Relaxed surfaces of LuScCl2Br4 (C2/m)

Miller indices refer to the conventional cell with roughly a = 13.7 Å, b = 3.9 Å, c = 9.7 Å, beta = 112.9°. A slab's termination, or an adsorbate's site, needn't be the most stable one. Unless it was free, the lattice is the bulk crystal's, which may come from another functional.

A (100) slab (8 Br, 4 Cl, 2 Lu and 2 Sc atoms), relaxed in r2SCAN+rVV10:
16
Lattice="3.8612 0 0 0 9.6838 0 0 0 25.278" pbc="T T F"
Br 0 6.503 7.626
Br 0 2.687 7.71
Cl 1.931 9.483 8.701
Sc 1.931 2.173 9.46
Lu 1.931 7.015 9.484
Cl 1.931 4.54 10.241
Br 0 1.663 11.213
Br 0 7.512 11.343
Br 1.931 3.86 13.935
Br 1.931 0.025 14.065
Cl 0 6.832 15.037
Lu 0 4.357 15.794
Sc 0 9.199 15.818
Cl 0 1.889 16.577
Br 1.931 8.685 17.568
Br 1.931 4.869 17.652
